Relaxed surfaces of Sc2TiO5 (Cmcm)

Miller indices refer to the conventional cell with roughly a = 3.9 Å, b = 10.2 Å, c = 10.1 Å. A slab's termination, or an adsorbate's site, needn't be the most stable one. Unless it was free, the lattice is the bulk crystal's, which may come from another functional.

A (110) slab (30 O, 12 Sc and 6 Ti atoms), relaxed in r2SCAN:
48
Lattice="5.4812 0 0 0 10.0631 0 0 0 24.312" pbc="T T F"
O 1.451 0.95 7.474
O 1.451 4.082 7.474
O 1.852 7.547 7.72
Ti 2.347 2.516 8.141
Sc 2.78 5.624 8.074
Sc 2.78 9.471 8.074
O 3.751 1.218 8.408
O 3.751 3.814 8.408
O 4.718 6.236 8.531
O 4.718 8.859 8.531
Sc 0.073 0.662 9.005
Sc 0.073 4.37 9.005
Ti 0.48 7.547 9.024
O 1.229 2.516 9.607
O 1.589 5.811 9.626
O 1.589 9.284 9.626
O 5.364 0.848 11.068
O 5.364 4.183 11.068
O 0.266 7.547 11.153
Ti 0.994 2.516 11.658
Sc 1.385 5.672 11.654
Sc 1.385 9.423 11.654
O 2.247 1.213 12.082
O 2.247 3.819 12.082
O 3.246 6.244 12.23
O 3.246 8.85 12.23
Sc 4.108 0.64 12.658
Sc 4.108 4.391 12.658
Ti 4.5 7.547 12.655
O 5.227 2.516 13.159
O 0.13 5.88 13.244
O 0.13 9.215 13.244
O 3.904 0.779 14.686
O 3.904 4.253 14.686
O 4.265 7.547 14.705
Ti 5.013 2.516 15.288
Sc 5.42 5.693 15.307
Sc 5.42 9.402 15.307
O 0.775 1.204 15.782
O 0.775 3.827 15.782
O 1.742 6.249 15.904
O 1.742 8.845 15.904
Sc 2.713 0.592 16.238
Sc 2.713 4.439 16.238
Ti 3.146 7.547 16.171
O 3.641 2.516 16.592
O 4.042 5.981 16.838
O 4.042 9.113 16.838

A (100) slab (60 O, 24 Sc and 12 Ti atoms), relaxed in r2SCAN:
96
Lattice="10.0631 0 0 0 10.2561 0 0 0 24.5788" pbc="T T F"
O 1.215 0.422 7.345
O 3.817 0.422 7.345
O 6.247 9.834 7.345
O 8.848 9.834 7.345
O 0.972 2.929 7.432
O 4.059 2.929 7.432
O 6.004 7.327 7.432
O 9.091 7.327 7.432
Sc 5.632 1.484 7.49
Sc 9.463 1.484 7.49
O 7.547 2.492 7.522
O 2.516 7.764 7.522
Sc 0.6 8.772 7.49
Sc 4.431 8.772 7.49
Ti 2.516 1.818 7.7
Ti 7.547 8.438 7.7
Ti 7.547 3.247 9.248
Ti 2.516 7.009 9.248
Sc 0.666 3.682 9.33
Sc 4.366 3.682 9.33
O 6.236 4.591 9.288
O 8.859 4.591 9.288
O 1.205 5.665 9.288
O 3.827 5.665 9.288
Sc 5.697 6.574 9.33
Sc 9.398 6.574 9.33
O 5.795 2.021 9.378
O 9.3 2.021 9.378
O 0.763 8.235 9.378
O 4.268 8.235 9.378
O 2.516 2.345 9.479
O 7.547 7.911 9.479
Sc 5.67 1.453 11.336
Sc 9.425 1.453 11.336
O 7.547 2.659 11.279
O 0.849 3.083 11.31
O 4.183 3.083 11.31
O 5.88 7.173 11.31
O 9.214 7.173 11.31
O 2.516 7.597 11.279
Sc 0.638 8.803 11.336
Sc 4.393 8.803 11.336
O 1.214 0.499 11.39
O 3.817 0.499 11.39
Ti 2.516 1.823 11.448
Ti 7.547 8.433 11.448
O 6.246 9.757 11.39
O 8.849 9.757 11.39
Ti 7.547 3.305 13.131
Ti 2.516 6.951 13.131
Sc 0.638 3.675 13.242
Sc 4.393 3.675 13.242
O 6.246 4.629 13.189
O 8.849 4.629 13.189
O 1.214 5.627 13.189
O 3.817 5.627 13.189
Sc 5.67 6.581 13.242
Sc 9.425 6.581 13.242
O 5.88 2.045 13.268
O 9.214 2.045 13.268
O 2.516 2.469 13.3
O 7.547 7.787 13.3
O 0.849 8.211 13.268
O 4.183 8.211 13.268
O 7.547 2.783 15.1
O 2.516 7.473 15.1
Sc 5.697 1.446 15.248
Sc 9.398 1.446 15.248
O 0.763 3.107 15.201
O 4.268 3.107 15.201
O 5.795 7.149 15.201
O 9.3 7.149 15.201
Sc 0.666 8.81 15.248
Sc 4.366 8.81 15.248
O 1.205 0.537 15.291
O 3.827 0.537 15.291
Ti 2.516 1.881 15.331
Ti 7.547 8.375 15.331
O 6.236 9.719 15.291
O 8.859 9.719 15.291
Ti 7.547 3.31 16.879
Ti 2.516 6.946 16.879
O 6.004 2.199 17.147
O 9.091 2.199 17.147
O 2.516 2.636 17.057
Sc 0.6 3.644 17.089
Sc 4.431 3.644 17.089
Sc 5.632 6.612 17.089
Sc 9.463 6.612 17.089
O 7.547 7.62 17.057
O 0.972 8.057 17.147
O 4.059 8.057 17.147
O 6.247 4.706 17.234
O 8.848 4.706 17.234
O 1.215 5.55 17.234
O 3.817 5.55 17.234

A (011) slab (30 O, 12 Sc and 6 Ti atoms), relaxed in r2SCAN:
48
Lattice="3.8715 0 0 0 14.3685 0 0 0 25.4826" pbc="T T F"
O 0 0.288 7.56
O 1.936 2.518 7.747
Ti 1.936 0.761 7.977
Sc 0 12.503 8.061
O 1.936 12.951 8.183
O 0 10.53 8.506
O 1.936 6.234 8.809
Sc 1.936 4.154 8.906
O 0 4.438 9.41
Sc 0 6.653 9.461
O 1.936 0.68 9.78
O 0 12.566 10.105
Ti 0 10.346 10.255
O 0 8.488 10.357
Sc 1.936 12.996 10.434
O 1.936 10.834 10.786
O 1.936 3.813 11.041
O 0 6.102 11.424
Sc 1.936 1.639 11.533
Ti 0 4.252 11.457
O 0 2.194 11.789
O 1.936 14.012 12.18
Sc 0 7.943 12.438
O 0 10.084 12.494
O 1.936 8.218 12.988
Sc 1.936 10.358 13.044
O 0 4.289 13.302
O 1.936 1.74 13.694
Sc 0 2.294 13.95
Ti 1.936 14.05 14.025
O 1.936 12.199 14.058
O 0 0.121 14.442
O 0 7.468 14.697
Sc 0 5.306 15.049
O 1.936 9.813 15.125
Ti 1.936 7.956 15.227
O 1.936 5.736 15.377
O 0 3.253 15.703
Sc 1.936 11.649 16.022
O 1.936 13.864 16.073
Sc 0 14.148 16.576
O 0 12.067 16.674
O 1.936 7.771 16.977
O 0 5.351 17.299
Sc 1.936 5.798 17.421
Ti 0 3.172 17.506
O 0 1.415 17.736
O 1.936 3.645 17.923

A (023) slab (40 O, 16 Sc and 8 Ti atoms), relaxed in r2SCAN:
64
Lattice="3.8715 0 0 1.9358 18.3831 0 0 0 25.8993" pbc="T T F"
O 3.872 5.966 7.461
O 1.936 11.826 8.001
O 1.936 3.38 8.213
O 3.872 9.587 8.167
O 1.936 15.724 8.241
Sc 3.872 4.316 8.355
Ti 1.936 10.109 8.495
Sc 3.872 7.413 8.745
Sc 1.936 13.67 8.765
Sc 3.872 16.249 8.785
O 1.936 8.018 9.148
O 3.872 14.085 9.196
O 3.872 18.351 9.152
Ti 1.936 1.802 9.274
O 3.872 2.175 9.497
O 3.872 5.544 10.006
O 1.936 10.401 10.297
O 3.872 16.116 10.801
O 1.936 13.758 10.934
O 1.936 1.8 11.174
O 3.872 7.911 11.15
Sc 1.936 8.495 11.193
Ti 3.872 14.268 11.277
Sc 3.872 17.998 11.532
Sc 3.872 2.21 11.677
Ti 3.872 6.002 11.746
Sc 1.936 11.682 11.82
O 3.872 0.034 11.942
O 3.872 12.32 11.969
O 3.872 4.151 12.197
O 1.936 6.467 12.181
O 1.936 9.832 12.853
O 3.872 14.7 13.046
O 3.872 1.998 13.702
O 3.872 18.065 13.719
O 1.936 12.212 13.93
O 3.872 6.115 13.957
Sc 3.872 12.85 14.08
Ti 3.872 0.146 14.153
Sc 3.872 3.938 14.222
Sc 1.936 6.534 14.367
Ti 1.936 10.263 14.623
O 1.936 4.349 14.725
Sc 3.872 16.036 14.706
O 1.936 16.62 14.749
O 3.872 10.774 14.965
O 1.936 8.416 15.098
O 3.872 14.131 15.602
O 3.872 0.605 15.893
O 3.872 3.974 16.402
Ti 1.936 4.346 16.625
O 1.936 6.181 16.748
O 1.936 10.447 16.704
O 3.872 16.513 16.751
Sc 1.936 8.282 17.114
Sc 3.872 10.861 17.134
Sc 1.936 17.119 17.154
Ti 3.872 14.423 17.405
Sc 3.872 1.833 17.544
O 1.936 2.769 17.686
O 3.872 8.808 17.658
O 1.936 14.944 17.733
O 3.872 12.706 17.898
O 3.872 0.183 18.439
